Relaxed structures: R3c BiFeO3(11-20) on P63/m Si3N4(10-10)

1 cell of BiFeO3(11-20) on 2 of Si3N4(10-10), with [1-10-1] along [0001]; the film is strained by +3.9% and −3.6% in the plane and +0.6% along its normal. The learned potential PET-MAD placed the film on the substrate, for up to three pairs of terminations. DFT then relaxed up to 6 Å on each side of the interface, with the rest of the substrate held and the rest of the film rigid, and the same atoms of each slab alone.

The interface (14 Bi, 14 Fe, 48 N, 42 O and 36 Si atoms), relaxed in r2SCAN+rVV10:
154
Lattice="5.8054 0 0 0 7.5971 0 0 0 53.76" pbc="T T F"
N 2.179 3.792 7.366
N 5.082 3.792 7.366
N 2.175 6.566 7.484
N 5.078 6.566 7.484
Si 0.724 7.366 7.545
Si 3.627 7.366 7.545
N 0.725 1.39 7.667
N 3.628 1.39 7.667
Si 2.177 2.332 8.072
Si 5.08 2.332 8.072
Si 2.178 5.009 8.439
Si 5.08 5.009 8.439
N 0.726 5.274 9.394
N 3.629 5.274 9.394
N 2.177 2.349 9.828
N 5.08 2.349 9.828
Si 0.726 2.409 10.771
Si 3.629 2.409 10.771
Si 0.724 5.399 11.131
Si 3.627 5.399 11.131
N 2.175 6.233 11.573
N 5.078 6.233 11.573
N 0.725 1.015 11.789
N 3.628 1.015 11.789
N 0.725 3.803 11.795
N 3.628 3.803 11.795
Si 2.177 0.215 12.282
Si 5.08 0.215 12.282
Si 0.726 3.583 13.518
Si 3.628 3.583 13.518
N 2.177 0 13.996
N 5.08 0 13.996
N 2.177 2.776 14.017
N 5.08 2.776 14.017
N 0.726 5.169 14.218
N 3.628 5.169 14.218
Si 2.177 6.005 14.667
Si 5.08 6.005 14.667
Si 2.177 1.377 15.04
Si 5.08 1.377 15.04
N 0.726 1.406 15.988
N 3.628 1.406 15.988
N 2.177 6.191 16.39
N 5.08 6.191 16.39
Si 0.726 6.22 17.339
Si 3.628 6.22 17.339
Si 0.726 1.592 17.712
Si 3.628 1.592 17.712
N 2.177 2.428 18.161
N 5.08 2.428 18.161
N 0.726 0 18.383
N 3.628 0 18.383
N 0.726 4.821 18.362
N 3.628 4.821 18.362
Si 2.177 4.014 18.861
Si 5.08 4.014 18.861
Si 0.726 7.382 20.097
Si 3.628 7.382 20.097
N 2.177 3.808 20.576
N 5.083 3.802 20.577
N 2.176 6.578 20.595
N 5.082 6.577 20.596
N 0.733 1.379 20.766
N 3.631 1.379 20.764
Si 2.183 2.208 21.223
Si 5.085 2.2 21.232
Si 2.176 5.186 21.629
Si 5.086 5.179 21.628
N 0.728 5.211 22.59
N 3.631 5.229 22.564
N 5.092 2.318 22.95
N 2.192 2.361 22.946
Si 0.75 2.378 23.891
Si 3.633 2.393 23.901
Si 0.732 5.309 24.343
Si 3.627 5.329 24.3
N 2.185 6.161 24.781
N 5.078 6.151 24.82
N 0.764 0.966 24.913
N 3.666 0.971 24.923
N 3.644 3.756 24.931
N 0.704 3.709 24.961
Si 2.212 0.163 25.43
Si 5.125 0.168 25.416
Bi 5.086 3.273 26.548
O 2.275 0.018 27.062
O 5.231 0.249 27.058
O 5.788 5.066 27.544
Bi 4.096 6.528 28.376
Fe 1.198 0.675 28.498
O 1.049 2.48 28.46
Fe 1.087 4.258 28.833
O 2.632 4.72 29.683
O 5.574 7.52 29.654
O 2.56 0.224 29.793
O 5.612 4.491 30.229
O 4.197 2.365 30.982
Fe 3.733 4.301 31.131
Fe 3.724 0.545 31.264
Bi 0.504 2.563 31.428
Bi 0.565 6.33 31.377
O 4.189 6.22 31.649
O 5.686 0.674 32.493
O 2.507 3.95 32.612
O 5.405 3.924 32.839
O 2.807 0.654 32.952
O 1.296 6.204 33.776
Fe 0.94 0.541 34.122
Bi 3.522 2.621 34.104
Fe 0.943 4.341 34.132
Bi 3.523 6.422 34.15
O 1.296 2.405 34.478
O 2.807 4.454 35.302
O 5.38 0.186 35.433
O 2.479 0.189 35.615
O 5.709 4.452 35.746
O 4.199 2.405 36.571
Fe 3.845 0.542 36.927
Bi 0.621 2.624 36.945
Fe 3.843 4.339 36.917
Bi 0.62 6.42 36.899
O 4.199 6.203 37.273
O 5.71 0.656 38.097
O 2.477 3.985 38.227
O 5.382 3.987 38.41
O 2.807 0.654 38.541
O 1.296 6.204 39.366
Fe 0.94 0.541 39.712
Bi 3.522 2.621 39.694
Fe 0.943 4.341 39.722
Bi 3.523 6.422 39.74
O 1.296 2.405 40.068
O 2.807 4.454 40.892
O 5.38 0.186 41.022
O 2.462 0.126 41.201
O 5.725 4.574 41.32
O 4.146 2.435 42.058
Bi 0.491 6.432 42.448
Fe 3.744 0.625 42.546
Bi 0.585 2.621 42.541
Fe 3.709 4.275 42.576
O 4.077 6.177 42.972
O 5.434 0.734 43.624
O 2.312 3.949 43.847
O 5.253 3.941 43.871
O 2.51 0.882 43.951
Bi 3.052 6.333 45.212
Bi 2.857 2.422 45.407
Fe 5.742 0.598 45.472
Fe 5.658 4.665 45.492
O 0.664 6.351 45.538
O 0.775 2.189 45.885
O 4.08 0.367 46.213
O 4.131 4.765 46.392

The strained slab of R3c BiFeO3(11-20) alone (14 Bi, 14 Fe and 42 O atoms), relaxed in r2SCAN+rVV10:
70
Lattice="5.8054 0 0 0 7.5971 0 0 0 32" pbc="T T F"
O 2.126 4.108 6.311
O 4.711 4.291 6.519
Bi 3.152 5.842 6.955
O 0.962 6.366 7.11
Fe 0.571 4.368 7.37
Bi 3.71 2.711 7.532
O 0.273 2.268 7.606
Fe 0.716 0.47 7.867
O 2.954 4.53 8.683
O 5.091 7.577 8.957
O 2.148 0.407 9.106
O 5.751 4.519 9.216
O 4.165 2.407 9.856
Fe 3.671 0.501 10.243
Bi 0.586 2.601 10.363
Fe 3.866 4.356 10.383
Bi 0.512 6.402 10.417
O 4.122 6.193 10.858
O 5.717 0.755 11.569
O 2.492 3.9 11.653
O 5.395 3.915 11.835
O 2.838 0.649 12.008
O 1.328 6.199 12.832
Fe 0.972 0.536 13.178
Bi 3.554 2.616 13.16
Fe 0.974 4.336 13.188
Bi 3.555 6.418 13.206
O 1.328 2.4 13.534
O 2.839 4.449 14.358
O 5.411 0.181 14.489
O 2.511 0.184 14.671
O 5.741 4.448 14.802
O 4.231 2.401 15.627
Fe 3.877 0.537 15.983
Bi 0.652 2.619 16.001
Fe 3.875 4.335 15.973
Bi 0.651 6.415 15.955
O 4.231 6.198 16.329
O 5.742 0.651 17.153
O 2.509 3.98 17.283
O 5.413 3.983 17.466
O 2.838 0.649 17.597
O 1.328 6.199 18.422
Bi 3.554 2.616 18.75
Fe 0.972 0.536 18.768
Fe 0.974 4.336 18.777
Bi 3.555 6.418 18.796
O 1.328 2.4 19.124
O 2.839 4.449 19.948
O 5.411 0.181 20.078
O 2.493 0.122 20.257
O 5.757 4.569 20.376
O 4.177 2.43 21.114
Bi 0.523 6.427 21.504
Fe 3.776 0.62 21.602
Bi 0.617 2.616 21.597
Fe 3.74 4.27 21.631
O 4.109 6.172 22.029
O 5.466 0.729 22.68
O 2.343 3.944 22.903
O 5.285 3.936 22.927
O 2.542 0.877 23.007
Bi 3.083 6.328 24.268
Fe 5.773 0.593 24.528
Bi 2.889 2.417 24.462
Fe 5.689 4.66 24.548
O 0.696 6.346 24.594
O 0.807 2.184 24.941
O 4.112 0.362 25.269
O 4.163 4.76 25.448

The interface (14 Bi, 14 Fe, 48 N, 42 O and 36 Si atoms), relaxed in r2SCAN+rVV10:
154
Lattice="5.8054 0 0 0 7.5971 0 0 0 53.76" pbc="T T F"
N 2.179 3.792 7.325
N 5.082 3.792 7.325
N 2.175 6.566 7.443
N 5.078 6.566 7.443
Si 0.724 7.366 7.504
Si 3.627 7.366 7.504
N 0.725 1.39 7.626
N 3.628 1.39 7.626
Si 2.177 2.332 8.031
Si 5.08 2.332 8.031
Si 2.178 5.009 8.398
Si 5.08 5.009 8.398
N 0.726 5.274 9.354
N 3.629 5.274 9.354
N 2.177 2.349 9.787
N 5.08 2.349 9.787
Si 0.726 2.409 10.73
Si 3.629 2.409 10.73
Si 0.724 5.399 11.09
Si 3.627 5.399 11.09
N 2.175 6.233 11.532
N 5.078 6.233 11.532
N 0.725 1.015 11.749
N 3.628 1.015 11.749
N 0.725 3.803 11.754
N 3.628 3.803 11.754
Si 2.177 0.215 12.241
Si 5.08 0.215 12.241
Si 0.726 3.583 13.477
Si 3.628 3.583 13.477
N 2.177 0 13.955
N 5.08 0 13.955
N 2.177 2.776 13.976
N 5.08 2.776 13.976
N 0.726 5.169 14.177
N 3.628 5.169 14.177
Si 2.177 6.005 14.626
Si 5.08 6.005 14.626
Si 2.177 1.377 14.999
Si 5.08 1.377 14.999
N 0.726 1.406 15.948
N 3.628 1.406 15.948
N 2.177 6.191 16.349
N 5.08 6.191 16.349
Si 0.726 6.22 17.298
Si 3.628 6.22 17.298
Si 0.726 1.592 17.671
Si 3.628 1.592 17.671
N 2.177 2.428 18.12
N 5.08 2.428 18.12
N 0.726 0 18.342
N 3.628 0 18.342
N 0.726 4.821 18.321
N 3.628 4.821 18.321
Si 2.177 4.014 18.82
Si 5.08 4.014 18.82
Si 0.726 7.382 20.056
Si 3.628 7.382 20.056
N 2.174 3.776 20.538
N 5.078 3.776 20.534
N 2.176 6.567 20.526
N 5.079 6.567 20.515
N 0.719 1.357 20.787
N 3.627 1.355 20.792
Si 2.171 2.189 21.252
Si 5.075 2.194 21.254
Si 2.171 5.173 21.543
Si 5.076 5.177 21.528
N 0.712 5.232 22.471
N 3.631 5.239 22.464
N 2.165 2.342 22.979
N 5.069 2.38 22.989
Si 0.716 2.45 23.964
Si 3.612 2.435 23.951
Si 0.692 5.413 24.177
Si 3.659 5.403 24.167
N 2.177 6.22 24.643
N 5.069 6.282 24.657
N 0.767 3.88 24.922
N 3.645 3.852 24.884
N 0.688 1.027 24.965
N 3.57 1.058 25.065
Si 2.111 0.18 25.423
Si 5.046 0.223 25.464
Bi 2.227 4.25 26.516
O 2.005 7.314 27.004
O 5.004 0.024 27.094
O 1.548 2.403 27.445
O 0.347 4.967 28.339
Bi 3.092 1.016 28.423
Fe 0.34 6.786 28.412
Fe 0.466 3.197 28.777
O 4.747 2.596 29.695
O 1.791 7.33 29.652
O 4.835 7.135 29.844
O 1.671 2.712 30.095
O 3.466 4.959 30.872
Fe 3.01 6.849 31.107
Bi 5.66 1.233 31.23
Fe 3.105 3.091 31.206
Bi 5.585 5.118 31.267
O 3.462 1.131 31.596
O 5.008 3.28 32.401
O 1.784 6.486 32.538
O 4.731 6.524 32.666
O 2.116 3.213 32.865
O 0.606 1.166 33.689
Fe 0.25 3.1 34.035
Bi 2.832 5.181 34.017
Fe 0.252 6.9 34.045
Bi 2.833 1.385 34.063
O 0.606 4.964 34.391
O 2.117 7.013 35.215
O 4.689 2.746 35.346
O 1.789 2.748 35.528
O 5.019 7.012 35.659
O 3.509 4.965 36.484
Bi 5.735 1.382 36.812
Fe 3.155 3.101 36.84
Fe 3.153 6.899 36.83
Bi 5.736 5.183 36.858
O 3.509 1.165 37.186
O 5.02 3.215 38.01
O 1.786 6.544 38.14
O 4.691 6.547 38.323
O 2.116 3.213 38.454
O 0.606 1.166 39.279
Fe 0.25 3.1 39.625
Bi 2.832 5.181 39.607
Fe 0.252 6.9 39.635
Bi 2.833 1.385 39.653
O 0.606 4.964 39.981
O 2.117 7.013 40.804
O 4.689 2.746 40.935
O 1.793 2.744 41.082
O 4.984 7.027 41.212
O 3.516 4.954 42.029
Bi 5.643 1.329 42.35
Fe 3.106 3.101 42.439
Bi 5.681 5.105 42.399
Fe 3.155 6.881 42.438
O 3.464 1.17 42.755
O 4.919 3.232 43.675
O 1.863 6.412 43.746
O 2.038 3.413 43.943
O 4.721 6.562 43.867
O 0.564 1.177 44.789
Fe 0.422 3.167 45.016
Fe 0.397 6.859 44.978
Bi 2.621 5.078 45.445
Bi 2.629 1.288 45.501
O 0.459 5.004 45.543
O 1.802 7.068 46.326
O 1.66 2.88 46.472

The strained slab of R3c BiFeO3(11-20) alone (14 Bi, 14 Fe and 42 O atoms), relaxed in r2SCAN+rVV10:
70
Lattice="5.8054 0 0 0 7.5971 0 0 0 33.6" pbc="T T F"
Bi 1.449 5.208 6.916
O 1.33 3.1 7.398
O 0.414 7.486 7.479
O 3.117 6.297 7.687
Bi 2.15 0.757 8.46
O 0.025 5.043 8.534
Fe 4.855 6.638 8.451
Fe 0.218 3.2 8.922
O 4.563 2.51 9.818
O 4.428 7.159 10.135
O 1.479 7.308 10.111
O 1.48 2.636 10.169
O 3.336 4.907 11.109
Bi 5.48 1.228 11.416
Fe 2.911 3.041 11.35
Fe 2.843 6.863 11.352
Bi 5.455 5.099 11.529
O 3.291 1.16 11.881
O 4.946 3.269 12.598
O 1.675 6.448 12.801
O 4.627 6.518 12.891
O 2.031 3.198 13.081
O 0.521 1.151 13.905
Bi 2.747 5.165 14.233
Bi 2.748 1.369 14.279
Fe 0.165 3.085 14.251
Fe 0.167 6.885 14.261
O 0.521 4.949 14.607
O 2.032 6.998 15.431
O 4.604 2.73 15.562
O 1.704 2.733 15.744
O 4.934 6.997 15.875
O 3.424 4.95 16.7
Bi 5.65 1.367 17.028
Fe 3.068 6.884 17.046
Fe 3.07 3.086 17.056
Bi 5.651 5.168 17.074
O 3.424 1.15 17.402
O 4.935 3.2 18.226
O 1.702 6.529 18.356
O 4.607 6.532 18.539
O 2.031 3.198 18.67
O 0.521 1.151 19.495
Fe 0.165 3.085 19.841
Bi 2.747 5.165 19.823
Bi 2.748 1.369 19.869
Fe 0.167 6.885 19.851
O 0.521 4.949 20.197
O 2.032 6.998 21.02
O 4.604 2.73 21.151
O 1.709 2.729 21.298
O 4.9 7.012 21.428
O 3.431 4.939 22.245
Bi 5.559 1.314 22.567
Bi 5.596 5.09 22.615
Fe 3.021 3.086 22.655
Fe 3.07 6.866 22.654
O 3.379 1.155 22.971
O 4.834 3.217 23.891
O 1.779 6.397 23.962
O 4.636 6.546 24.083
O 1.954 3.397 24.159
O 0.479 1.162 25.005
Fe 0.338 3.151 25.232
Fe 0.312 6.844 25.194
Bi 2.544 1.272 25.717
Bi 2.536 5.063 25.661
O 0.374 4.989 25.759
O 1.717 7.053 26.542
O 1.575 2.865 26.688

The strained slab of R3c BiFeO3(11-20) alone (14 Bi, 14 Fe and 42 O atoms), relaxed in r2SCAN+rVV10:
70
Lattice="5.8054 0 0 0 7.5971 0 0 0 33.6" pbc="T T F"
Bi 2.061 3.649 6.819
O 4.675 1.174 7.34
O 1.744 1.724 7.525
O 0.464 4.643 7.547
Bi 0.313 0 8.198
Fe 3.381 1.601 8.537
O 3.416 3.556 8.489
Fe 4.917 4.648 8.814
O 4.273 6.388 8.943
O 0.049 0.849 10.096
O 3.074 0.904 10.203
O 5.515 4.604 10.534
O 1.978 2.97 11.204
Bi 4.097 6.795 11.19
Fe 1.452 1.033 11.342
O 1.924 6.504 11.401
Fe 1.325 4.697 11.481
Bi 4.104 2.779 11.732
O 3.523 4.512 12.824
O 0.389 1.3 12.9
O 3.261 1.174 13.004
O 0.683 4.582 13.21
O 4.978 6.629 14.035
Fe 4.624 0.895 14.391
Bi 1.398 2.615 14.363
Fe 4.622 4.695 14.381
Bi 1.399 6.411 14.409
O 4.978 2.831 14.737
O 0.683 0.782 15.561
O 3.256 5.05 15.691
O 0.355 5.047 15.874
O 3.585 0.783 16.005
O 2.075 2.83 16.83
Fe 1.719 0.896 17.176
Bi 4.302 2.612 17.204
Fe 1.721 4.694 17.186
Bi 4.301 6.413 17.158
O 2.075 6.63 17.532
O 3.586 4.58 18.356
O 0.353 1.251 18.486
O 3.258 1.248 18.669
O 0.683 4.582 18.8
O 4.978 6.629 19.625
Fe 4.624 0.895 19.98
Bi 1.398 2.615 19.953
Fe 4.622 4.695 19.971
Bi 1.399 6.411 19.999
O 4.978 2.831 20.327
O 0.683 0.782 21.151
O 3.256 5.05 21.281
O 0.377 5.064 21.442
O 3.612 0.734 21.608
O 2.04 2.768 22.403
Bi 4.25 6.378 22.719
Fe 1.621 0.937 22.808
Bi 4.273 2.601 22.823
Fe 1.691 4.625 22.783
O 2.042 6.706 23.154
O 3.393 4.562 23.849
O 0.221 1.328 24.072
O 0.579 4.613 24.284
O 3.251 1.338 24.398
Bi 1.176 6.406 25.426
Fe 4.61 0.778 25.485
O 4.65 6.465 25.462
Fe 3.864 4.758 25.676
Bi 0.997 2.766 25.835
O 4.82 3.326 26.189
O 2.262 4.946 26.561
O 0.102 0.95 26.721
